Relaxed point defects in Ti2GeSi (P21/m)

Each is one defect in a periodic cell, named by the atoms that it adds and removes. Nearby atoms may have rearranged, and its site needn't be the most stable one. Unless it was free, the lattice is the bulk crystal's, which may come from another functional.

Ga in place of one Ti atom (GaGe16Si16Ti31), relaxed in r2SCAN:
64
Lattice="5.0237 -7.3502 6.6156 -10.0475 0 -13.2312 0.0325 0 -13.2468" pbc="T T T"
Ge -9.205 -0.863 -23.536
Si -8.212 -0.922 -20.125
Si -6.777 -2.754 -19.562
Ga -4.582 -6.429 -19.191
Ti -4.34 -2.73 -18.733
Ti -6.798 -4.618 -17.803
Ti -6.816 -0.926 -17.771
Ge -4.182 -4.645 -16.92
Ge -9.209 -0.921 -16.86
Ge -4.181 -0.915 -16.863
Ge -5.782 -2.779 -16.212
Ti -3.158 -6.429 -15.268
Ti -3.157 -2.76 -15.306
Ti -5.615 -4.604 -14.327
Ti -5.659 -0.923 -14.347
Si -3.188 -4.587 -13.509
Si -8.223 -0.962 -13.498
Si -3.23 -0.95 -13.532
Si -1.767 -6.429 -12.942
Si -6.789 -2.781 -12.944
Si -1.753 -2.755 -12.946
Ti -4.36 -6.429 -12.117
Ti 0.673 -6.429 -12.118
Ti -4.365 -2.762 -12.116
Ti 0.683 -2.779 -12.117
Ti -1.792 -4.582 -11.155
Ti -6.828 -0.94 -11.162
Ti -1.774 -0.89 -11.188
Ti -6.84 -4.583 -11.145
Ge -4.178 -0.905 -10.266
Ge -4.186 -4.588 -10.244
Ge 0.843 -4.594 -10.247
Ge -0.806 -6.429 -9.582
Ge -5.814 -2.744 -9.581
Ge -0.758 -2.729 -9.596
Ti -3.201 -6.429 -8.663
Ti 1.849 -6.429 -8.691
Ti -3.158 -2.732 -8.687
Ti 1.867 -2.748 -8.69
Ti -5.662 -4.58 -7.735
Ti -0.635 -4.585 -7.731
Ti -5.642 -0.909 -7.711
Ti -0.592 -0.904 -7.711
Si 1.794 -4.558 -6.916
Si -3.199 -4.546 -6.883
Si -3.205 -0.908 -6.892
Si 3.109 -6.429 -6.389
Si -1.777 -6.429 -6.332
Si -1.765 -2.727 -6.329
Ti 0.632 -6.429 -5.53
Ti 0.659 -2.746 -5.5
Ti -1.804 -4.568 -4.546
Ti -1.816 -0.925 -4.529
Ge 0.846 -4.603 -3.65
Ge -0.814 -6.429 -2.969
Ge 4.224 -6.429 -2.951
Ge -0.79 -2.764 -2.965
Ti 1.842 -6.43 -2.054
Ti 1.866 -2.776 -2.071
Ti -0.618 -4.6 -1.096
Ti -0.638 -0.928 -1.119
Si 1.819 -4.601 -0.276
Si 3.247 -6.429 0.307
Ge 4.217 -6.429 3.634

Ga in place of one Ge atom (GaGe15Si16Ti32), relaxed in r2SCAN:
64
Lattice="5.0237 -7.3502 6.6156 -10.0475 0 -13.2312 0.0325 0 -13.2468" pbc="T T T"
Ge -9.209 -0.917 -23.501
Si -8.223 -0.919 -20.139
Si -6.79 -2.756 -19.57
Ti -4.355 -6.429 -18.756
Ti -4.354 -2.756 -18.757
Ti -6.839 -4.589 -17.782
Ti -6.826 -0.914 -17.787
Ge -4.185 -4.592 -16.886
Ge -9.218 -0.918 -16.876
Ge -4.177 -0.917 -16.885
Ge -5.811 -2.754 -16.215
Ti -3.18 -6.429 -15.31
Ti -3.162 -2.758 -15.315
Ti -5.634 -4.594 -14.345
Ti -5.635 -0.914 -14.345
Si -3.199 -4.59 -13.523
Si -8.235 -0.915 -13.52
Si -3.197 -0.918 -13.53
Si -1.763 -6.429 -12.973
Si -6.806 -2.755 -12.952
Si -1.767 -2.753 -12.954
Ti -4.369 -6.43 -12.129
Ti 0.67 -6.43 -12.141
Ti 0.669 -2.753 -12.141
Ti -4.37 -2.748 -12.126
Ti -6.839 -4.591 -11.161
Ti -1.802 -4.594 -11.171
Ti -6.851 -0.931 -11.166
Ti -1.816 -0.919 -11.166
Ge -4.195 -4.59 -10.261
Ge 0.846 -4.591 -10.27
Ge -4.224 -0.89 -10.245
Ge -0.786 -6.429 -9.602
Ge -5.825 -2.753 -9.591
Ge -0.788 -2.755 -9.599
Ti -3.179 -6.429 -8.691
Ti 1.862 -6.429 -8.699
Ti -3.181 -2.751 -8.693
Ti 1.861 -2.751 -8.7
Ti -5.649 -4.592 -7.721
Ti -0.611 -4.595 -7.73
Ti -5.648 -0.929 -7.713
Ti -0.61 -0.914 -7.729
Si -3.21 -4.593 -6.905
Si 1.827 -4.59 -6.914
Si -3.212 -0.917 -6.902
Si -1.778 -6.429 -6.316
Si 3.256 -6.429 -6.34
Si -1.782 -2.753 -6.336
Ti 0.663 -6.43 -5.533
Ti 0.654 -2.761 -5.51
Ti -1.827 -4.576 -4.551
Ti -1.815 -0.916 -4.546
Ge 0.8 -4.618 -3.629
Ga -0.808 -6.429 -2.985
Ge 4.236 -6.429 -2.989
Ge -0.801 -2.755 -2.976
Ti 1.86 -6.429 -2.068
Ti 1.842 -2.757 -2.077
Ti -0.625 -4.579 -1.097
Ti -0.625 -0.916 -1.105
Si 1.812 -4.591 -0.286
Si 3.242 -6.429 0.284
Ge 4.222 -6.429 3.641

Ga in place of one Si atom (GaGe16Si15Ti32), relaxed in r2SCAN:
64
Lattice="5.0237 -7.3502 6.6156 -10.0475 0 -13.2312 0.0325 0 -13.2468" pbc="T T T"
Ge -9.211 -0.917 -23.505
Si -8.228 -0.918 -20.143
Si -6.796 -2.753 -19.576
Ti -4.391 -6.431 -18.752
Ti -4.358 -2.753 -18.758
Ti -6.832 -4.599 -17.792
Ti -6.829 -0.913 -17.785
Ge -4.187 -4.596 -16.889
Ge -9.226 -0.921 -16.886
Ge -4.188 -0.916 -16.888
Ge -5.819 -2.765 -16.227
Ti -3.171 -6.431 -15.318
Ti -3.173 -2.757 -15.318
Ti -5.62 -0.959 -14.367
Ti -5.643 -4.597 -14.346
Si -3.205 -4.595 -13.527
Si -8.24 -0.914 -13.518
Si -3.199 -0.922 -13.529
Si -1.774 -6.431 -12.961
Si -6.815 -2.757 -12.951
Si -1.772 -2.759 -12.96
Ti -4.38 -6.431 -12.136
Ti 0.662 -6.431 -12.143
Ti -4.379 -2.754 -12.135
Ti 0.665 -2.759 -12.142
Ti -6.849 -4.595 -11.166
Ti -1.805 -4.599 -11.169
Ti -1.809 -0.914 -11.177
Ti -6.851 -0.962 -11.129
Ge -4.202 -4.592 -10.271
Ge 0.836 -4.597 -10.272
Ge -4.2 -0.926 -10.256
Ge -0.801 -6.431 -9.572
Ge -5.83 -2.767 -9.578
Ge -0.795 -2.747 -9.612
Ti -3.208 -6.431 -8.717
Ti 1.852 -6.431 -8.697
Ti -3.183 -2.759 -8.69
Ti 1.851 -2.756 -8.702
Ti -0.597 -4.553 -7.752
Ti -5.654 -4.596 -7.721
Ti -5.656 -0.914 -7.725
Ti -0.619 -0.916 -7.73
Si -3.217 -4.599 -6.902
Si 1.825 -4.591 -6.914
Si -3.22 -0.919 -6.905
Si 3.251 -6.431 -6.351
Ga -1.738 -6.431 -6.313
Si -1.791 -2.756 -6.336
Ti 0.711 -6.431 -5.489
Ti 0.645 -2.759 -5.52
Ti -1.826 -0.917 -4.55
Ti -1.827 -4.55 -4.513
Ge 0.824 -4.587 -3.64
Ge -0.813 -6.431 -2.994
Ge 4.228 -6.431 -2.985
Ge -0.806 -2.746 -2.963
Ti 1.837 -6.431 -2.075
Ti 1.841 -2.754 -2.074
Ti -0.632 -4.598 -1.109
Ti -0.631 -0.917 -1.105
Si 1.804 -4.594 -0.29
Si 3.231 -6.431 0.28
Ge 4.211 -6.431 3.638
